Relaxed surfaces of MgZn7O8 (F-43m)

Miller indices refer to the conventional cell with roughly a = 9.1 Å. A slab's termination, or an adsorbate's site, needn't be the most stable one. Unless it was free, the lattice is the bulk crystal's, which may come from another functional.

A (110) slab (4 Mg, 32 O and 28 Zn atoms), relaxed in r2SCAN with the first 32 atoms held:
64
Lattice="6.4386 0 0 0 9.1056 0 0 0 25.5965" pbc="T T F"
Zn 1.616 2.276 10.395
Zn 4.822 2.276 10.395
O 0 3.414 10.387
O 3.219 3.421 10.379
Zn 1.603 6.829 10.382
Zn 4.835 6.829 10.382
O 0 7.974 10.397
O 3.219 7.967 10.389
Mg 0 0 11.998
Zn 3.219 0.009 11.998
O 1.601 1.132 11.998
O 4.838 1.132 11.998
Zn 3.219 4.544 11.998
Zn 0 4.553 11.998
O 1.611 5.692 11.998
O 4.828 5.692 11.998
Zn 1.616 2.276 13.601
Zn 4.822 2.276 13.601
O 0 3.414 13.609
O 3.219 3.421 13.616
Zn 1.603 6.829 13.614
Zn 4.835 6.829 13.614
O 0 7.974 13.599
O 3.219 7.967 13.606
Zn 3.219 0 15.217
O 1.609 1.139 15.217
O 4.83 1.139 15.217
Zn 0 4.562 15.217
Mg 3.219 4.553 15.217
O 1.619 5.685 15.217
O 4.82 5.685 15.217
Zn 0 9.096 15.217
O 0 3.361 7.169
O 3.219 3.356 7.218
O 0 7.944 7.16
O 3.219 7.93 7.172
Zn 1.608 2.471 7.383
Zn 4.83 2.471 7.383
Zn 1.604 7.053 7.398
Zn 4.835 7.053 7.398
Zn 0 4.552 8.727
Mg 3.219 4.561 8.746
Zn 0 9.098 8.739
Zn 3.219 9.103 8.738
O 1.608 1.112 8.781
O 4.831 1.112 8.781
O 1.612 5.67 8.769
O 4.826 5.67 8.769
O 0 3.406 16.835
O 3.219 3.415 16.837
Zn 1.612 6.835 16.846
Zn 4.826 6.835 16.846
O 0 7.949 16.843
O 3.219 7.957 16.833
Zn 1.608 2.27 16.888
Zn 4.831 2.27 16.888
Zn 3.219 0.271 18.199
Zn 0 4.785 18.199
Zn 3.219 4.787 18.22
Mg 0 0.089 18.322
O 1.582 1.077 18.42
O 4.857 1.077 18.42
O 1.607 5.682 18.443
O 4.832 5.682 18.443

A (110) slab (4 Mg, 32 O and 28 Zn atoms), relaxed in r2SCAN:
64
Lattice="6.4386 0 0 0 9.1056 0 0 0 27.2103" pbc="T T F"
O 0 3.331 7.143
O 3.219 3.306 7.198
Zn 1.601 2.503 7.384
Zn 4.837 2.503 7.384
Zn 0 4.74 8.555
Mg 3.219 4.672 8.616
O 1.609 1.025 8.704
O 4.83 1.025 8.704
O 1.617 5.675 8.802
O 4.822 5.675 8.802
Zn 0 0.096 9.088
Zn 3.219 0.104 9.105
O 0 3.38 10.318
O 3.219 3.408 10.292
Zn 1.597 6.738 10.34
Zn 4.841 6.738 10.34
Zn 1.613 2.335 10.417
Zn 4.825 2.335 10.417
O 0 7.939 10.473
O 3.219 7.919 10.464
Zn 0 4.534 11.913
Zn 3.219 4.539 11.918
O 1.604 1.1 11.956
O 4.835 1.1 11.956
O 1.607 5.669 12.029
O 4.831 5.669 12.029
Mg 0 9.073 12.077
Zn 3.219 9.076 12.082
O 0 3.382 13.545
O 3.219 3.394 13.543
Zn 1.619 2.249 13.581
Zn 4.82 2.249 13.581
Zn 1.6 6.802 13.63
Zn 4.838 6.802 13.63
O 0 7.947 13.667
O 3.219 7.935 13.665
Zn 0 4.523 15.128
Mg 3.219 4.52 15.133
O 1.612 1.116 15.181
O 4.827 1.116 15.181
O 1.616 5.653 15.254
O 4.823 5.653 15.254
Zn 0 9.092 15.292
Zn 3.219 9.087 15.297
O 0 3.366 16.747
O 3.219 3.386 16.737
Zn 1.606 6.888 16.793
Zn 4.833 6.888 16.793
Zn 1.622 2.186 16.87
Zn 4.817 2.186 16.87
O 3.219 7.932 16.893
O 0 7.96 16.919
Zn 3.219 4.649 18.123
Zn 0 4.657 18.106
O 1.603 1.122 18.409
O 4.836 1.122 18.409
O 1.611 5.578 18.507
O 4.828 5.578 18.507
Mg 0 0.119 18.594
Zn 3.219 0.187 18.655
Zn 1.618 7.056 19.826
Zn 4.821 7.056 19.826
O 0 7.859 20.013
O 3.219 7.884 20.067

A (331) slab (5 Mg, 40 O and 35 Zn atoms), relaxed in r2SCAN with the first 32 atoms held:
80
Lattice="6.4386 0 0 3.2193 14.0326 0 0 0 23.988" pbc="T T F"
O 1.619 6.272 10.295
O 4.82 6.272 10.295
O 3.219 13.298 10.283
O 6.439 13.293 10.293
Mg 3.219 5.17 10.555
Zn 6.439 5.179 10.553
Zn 4.822 12.188 10.561
Zn 8.055 12.188 10.561
O 1.609 1.847 11.338
O 4.83 1.847 11.338
O 3.219 8.862 11.339
O 6.439 8.871 11.345
Zn 3.219 0.739 11.599
Zn 6.439 0.73 11.601
Zn 4.835 7.753 11.593
Zn 8.042 7.753 11.593
O 3.219 4.435 12.372
O 6.439 4.43 12.382
O 4.838 11.442 12.384
O 8.039 11.442 12.384
Zn 3.219 10.349 12.642
Mg 6.439 10.34 12.644
Zn 1.616 3.325 12.65
Zn 4.822 3.325 12.65
O 3.219 0 13.428
O 6.439 0.008 13.434
O 1.611 7.017 13.427
O 4.828 7.017 13.427
Zn 3.219 5.899 13.69
Zn 6.439 5.908 13.688
Zn 4.822 12.923 13.682
Zn 8.055 12.923 13.682
O 1.608 5.415 7.223
O 4.83 5.415 7.223
O 6.439 12.414 7.226
O 3.219 12.397 7.277
Zn 3.219 4.627 7.62
Zn 4.836 11.633 7.637
Zn 8.041 11.633 7.637
Zn 6.439 4.637 7.65
Zn 3.219 0.061 8.249
O 6.439 8.058 8.247
Mg 6.439 0.02 8.326
O 1.608 1.035 8.265
O 4.83 1.035 8.265
Zn 4.832 7.056 8.278
Zn 8.045 7.056 8.278
O 3.219 8.049 8.268
O 6.439 3.641 9.333
O 3.219 3.66 9.322
O 4.832 10.646 9.342
O 8.045 10.646 9.342
Zn 1.623 2.512 9.393
Zn 4.815 2.512 9.393
Zn 3.219 9.53 9.415
Zn 6.439 9.515 9.424
O 1.609 2.585 14.542
O 4.83 2.585 14.542
O 3.219 9.602 14.532
O 6.439 9.61 14.505
Zn 3.219 1.472 14.738
Mg 6.439 1.493 14.718
Zn 4.826 8.486 14.738
Zn 8.051 8.486 14.738
Zn 1.606 4.175 15.526
Zn 4.833 4.175 15.526
Zn 3.219 11.174 15.545
Zn 6.439 11.16 15.556
O 3.219 5.172 15.717
O 6.439 5.189 15.702
O 4.833 12.171 15.711
O 8.044 12.171 15.711
O 6.439 0.755 16.54
O 3.219 0.785 16.615
Zn 6.439 6.975 16.588
O 4.807 7.8 16.588
O 8.071 7.8 16.588
Zn 4.834 13.913 16.611
Zn 8.043 13.913 16.611
Mg 3.219 6.846 16.698

A (211) slab (6 Mg, 48 O and 42 Zn atoms), relaxed in r2SCAN with the first 32 atoms held:
96
Lattice="6.4386 0 0 0 15.7713 0 0 0 24.5581" pbc="T T F"
Zn 0 0.005 10.88
Mg 3.219 0 10.888
O 0 5.911 10.877
O 3.219 5.913 10.888
Zn 0 7.88 10.895
Zn 3.219 7.886 10.888
O 0 13.8 10.889
O 3.219 13.811 10.888
O 1.611 3.286 11.816
O 4.828 3.286 11.816
Zn 1.603 5.262 11.821
Zn 4.835 5.262 11.821
O 1.601 11.168 11.822
O 4.838 11.168 11.822
Zn 1.616 13.137 11.813
Zn 4.822 13.137 11.813
O 0 0.656 12.746
O 3.219 0.653 12.736
Zn 0 2.629 12.746
O 3.219 8.543 12.748
O 0 8.554 12.746
Mg 0 10.514 12.746
Zn 3.219 10.52 12.739
Zn 3.219 2.623 12.754
Zn 1.616 0.005 13.679
Zn 4.822 0.005 13.679
O 1.619 5.911 13.681
O 4.82 5.911 13.681
Zn 1.603 7.88 13.672
Zn 4.835 7.88 13.672
O 1.609 13.8 13.675
O 4.83 13.8 13.675
O 3.219 0.318 6.805
O 0 8.169 6.802
O 0 0.283 6.938
O 3.22 8.148 6.92
Zn 1.618 7.173 7.105
Zn 4.822 7.173 7.105
Zn 1.625 15.097 7.203
Zn 4.814 15.097 7.203
Zn 3.22 1.739 7.87
Zn 0.001 9.523 7.959
O 1.582 5.599 8.055
O 4.857 5.599 8.056
O 1.626 13.484 8.072
O 4.813 13.484 8.072
Zn 0 1.295 8.472
Mg 3.22 9.096 8.541
Zn 3.219 5.266 8.894
Zn 0 13.121 8.94
O 3.219 3.165 8.977
Mg 0 5.104 8.958
O 0.001 11.024 8.989
O 3.22 10.982 9.038
Zn 3.219 12.99 8.963
O 0 3.114 9.091
O 1.657 8.607 9.839
O 4.782 8.607 9.839
O 1.584 0.707 9.878
O 4.855 0.707 9.878
Zn 1.649 2.679 10.036
Zn 4.79 2.679 10.036
Zn 1.6 10.616 10.027
Zn 4.84 10.616 10.027
O 0.012 3.254 14.613
O 3.231 3.266 14.609
Mg 3.214 5.234 14.613
Zn 6.438 5.243 14.615
O 0.014 11.14 14.604
O 3.233 11.128 14.609
Zn 3.22 13.115 14.622
Zn 0 13.14 14.658
O 1.609 0.654 15.583
O 4.84 0.654 15.583
Zn 1.635 2.628 15.599
Zn 4.829 2.63 15.598
O 1.663 8.536 15.578
O 4.881 8.536 15.578
Zn 1.616 10.524 15.612
Zn 4.852 10.524 15.613
Zn 0.084 7.671 16.211
Zn 3.302 7.674 16.23
Zn 3.225 15.558 16.174
Mg 0.005 15.64 16.332
O 3.065 5.879 16.441
O 6.267 5.881 16.451
O 0.002 13.804 16.476
O 3.22 13.76 16.46
O 1.631 3.298 17.423
O 4.848 3.298 17.422
Zn 0.032 4.265 17.394
Zn 3.25 4.278 17.411
O 1.612 11.184 17.429
O 4.845 11.184 17.429
Zn 3.229 12.131 17.415
Zn 0.01 12.17 17.389
